Relaxed surfaces of Hg4Te3S (P-43m)

Miller indices refer to the conventional cell with roughly a = 6.4 Å. A slab's termination, or an adsorbate's site, needn't be the most stable one. Unless it was free, the lattice is the bulk crystal's, which may come from another functional.

A (100) slab (8 Hg, 2 S and 6 Te atoms), relaxed in r2SCAN with the first 6 atoms held:
16
Lattice="6.4135 0 0 0 6.4135 0 0 0 27.0871" pbc="T T F"
Te 3.207 0 11.85
Te 0 3.207 11.85
Hg 4.9 1.514 13.544
Hg 1.514 4.9 13.544
S 0 0 15.057
Te 3.207 3.207 15.057
Te 3.345 3.068 8.33
Hg 1.492 4.921 8.423
S 6.271 0.142 8.804
Hg 1.63 1.642 10.142
Hg 4.772 4.784 10.142
Hg 1.512 1.493 16.596
Hg 4.92 4.901 16.596
Te 0.265 3.446 18.333
Te 2.968 6.149 18.333
Hg 4.762 1.651 18.515

A (100) slab (8 Hg, 2 S and 6 Te atoms), relaxed in r2SCAN with the first 8 atoms held:
16
Lattice="6.4135 0 0 0 6.4135 0 0 0 25.394" pbc="T T F"
Hg 1.514 1.514 10.157
Hg 4.9 4.9 10.157
Te 3.207 0 11.85
Te 0 3.207 11.85
Hg 4.9 1.514 13.544
Hg 1.514 4.9 13.544
S 0 0 15.057
Te 3.207 3.207 15.057
Hg 4.975 1.439 7.109
Hg 1.439 4.975 7.109
Te 3.207 3.207 8.44
S 0 0 8.722
Hg 1.48 1.48 16.687
Hg 4.934 4.934 16.687
Te 3.207 0 18.245
Te 0 3.207 18.245

A (110) slab (12 Hg, 3 S and 9 Te atoms), relaxed in r2SCAN with the first 8 atoms held:
24
Lattice="6.4135 0 0 0 9.0701 0 0 0 25.7246" pbc="T T F"
Hg 1.514 4.535 11.665
Te 3.207 2.268 11.792
Te 3.207 6.803 11.792
Hg 1.514 0 11.919
S 0 0 14.06
Hg 4.9 2.141 14.06
Te 0 4.535 14.06
Hg 4.9 6.93 14.06
Te 3.242 2.407 7.011
Te 3.242 6.663 7.011
Hg 2.127 0 7.792
Hg 1.744 4.535 8.022
Hg 4.747 2.354 9.369
Hg 4.747 6.716 9.369
Te 6.366 0 9.559
S 6.276 4.535 9.64
Hg 1.317 0 16.301
Te 3.184 2.196 16.319
Te 3.184 6.874 16.319
Hg 1.621 4.535 16.416
Hg 5.357 2.373 18.059
Hg 5.357 6.697 18.059
S 0.109 4.535 18.52
Te 0.16 0 18.856

A (210) slab (32 Hg, 8 S and 24 Te atoms), relaxed in r2SCAN with the first 24 atoms held:
64
Lattice="12.8271 0 0 0 14.3411 0 0 0 25.7329" pbc="T T F"
Hg 1.514 3.545 10.836
Hg 7.927 3.545 10.836
Te 3.207 5.736 11.432
Te 9.62 5.736 11.432
Te 0 12.907 11.432
Te 6.414 12.907 11.432
Hg 1.514 7.928 12.029
Hg 7.927 7.928 12.029
Hg 4.9 0.837 12.19
Hg 11.313 0.837 12.19
S 0 2.868 12.866
S 6.414 2.868 12.866
Te 3.207 10.039 12.866
Te 9.62 10.039 12.866
Hg 4.9 4.899 13.543
Hg 11.313 4.899 13.543
Hg 1.514 12.15 13.704
Hg 7.927 12.15 13.704
Te 3.207 0 14.301
Te 9.62 0 14.301
Te 0 7.171 14.301
Te 6.414 7.171 14.301
Hg 1.514 2.191 14.897
Hg 7.927 2.191 14.897
Te 3.124 7.093 6.775
S 12.145 13.997 7.439
Hg 12.321 1.923 8.112
Te 3.244 11.271 8.187
Te 0.469 4.416 8.255
Te 9.749 11.398 8.281
Te 6.665 4.455 8.427
Hg 1.807 8.782 8.391
Hg 1.201 12.974 8.524
Hg 4.558 6.32 8.921
Hg 4.763 2.74 9.03
Hg 7.821 9.795 9.089
Hg 11.755 6.124 9.721
Hg 8.651 13.475 9.799
Te 9.762 1.629 9.939
Te 2.943 1.149 10.095
S 12.742 8.543 10.061
S 6.144 8.536 10.169
Hg 4.604 10.82 10.55
Hg 11.264 10.745 10.649
Hg 4.85 9.332 15.084
Hg 11.018 9.258 15.183
Te 9.356 4.588 15.638
S 12.558 11.541 15.564
S 6.328 11.534 15.672
Te 3.348 4.107 15.794
Hg 2.237 6.602 15.934
Hg 5.341 13.953 16.011
Hg 1.408 10.283 16.644
Hg 11.176 2.996 16.703
Hg 10.972 13.758 16.812
Hg 7.614 7.104 17.209
Te 0.252 1.281 17.306
Hg 8.221 11.295 17.341
Te 6.882 1.321 17.478
Te 3.336 8.68 17.452
Te 9.658 8.806 17.546
Hg 5.907 3.814 17.621
S 5.732 6.081 18.294
Te 9.537 12.985 18.958

A (331) slab (28 Hg, 7 S and 21 Te atoms), relaxed in r2SCAN with the first 24 atoms held:
56
Lattice="9.0701 0 0 4.5351 19.7679 0 0 0 23.6002" pbc="T T F"
Hg 9.07 13.467 10.073
Hg 2.394 3.729 10.237
Hg 6.676 3.729 10.237
Hg 4.535 13.409 10.32
S 4.535 5.202 10.585
Te 9.07 5.202 10.585
Te 6.803 15.086 10.585
Te 11.338 15.086 10.585
Hg 9.07 19.71 11.544
Hg 2.394 9.971 11.709
Hg 6.676 9.971 11.709
Hg 4.535 19.651 11.791
Te 2.268 1.561 12.056
Te 6.803 1.561 12.056
S 4.535 11.445 12.056
Te 9.07 11.445 12.056
Hg 4.535 6.184 13.015
Hg 6.676 16.214 13.18
Hg 11.465 16.214 13.18
Hg 9.07 6.126 13.263
Te 2.268 7.803 13.527
Te 6.803 7.803 13.527
S 4.535 17.687 13.527
Te 9.07 17.687 13.527
Te 2.561 2.936 7.446
Te 6.509 2.936 7.446
Te 4.535 12.955 7.437
S 9.07 12.693 7.589
Hg 9.07 2.146 7.682
Hg 6.866 11.582 7.8
Hg 11.274 11.582 7.8
Hg 4.535 1.069 8.094
Te 4.535 19.074 8.82
Te 2.351 8.979 8.89
Te 6.72 8.979 8.89
S 9.07 18.585 9.067
Hg 6.702 17.474 9.273
Hg 11.438 17.474 9.273
Hg 4.535 7.329 9.401
Hg 9.07 7.623 9.366
Hg 4.535 12.611 14.565
Hg 9.07 12.871 14.737
Hg 2.188 2.918 14.847
Hg 6.882 2.918 14.847
S 9.07 4.202 14.858
Te 4.535 4.398 15.136
Te 6.712 14.256 15.155
Te 11.429 14.256 15.155
Hg 4.535 19.316 15.458
Hg 6.897 9.713 15.637
Hg 11.243 9.713 15.637
Hg 9.07 19.558 15.644
S 9.07 10.699 16.255
Te 2.173 0.72 16.655
Te 6.897 0.72 16.655
Te 4.535 10.631 16.657
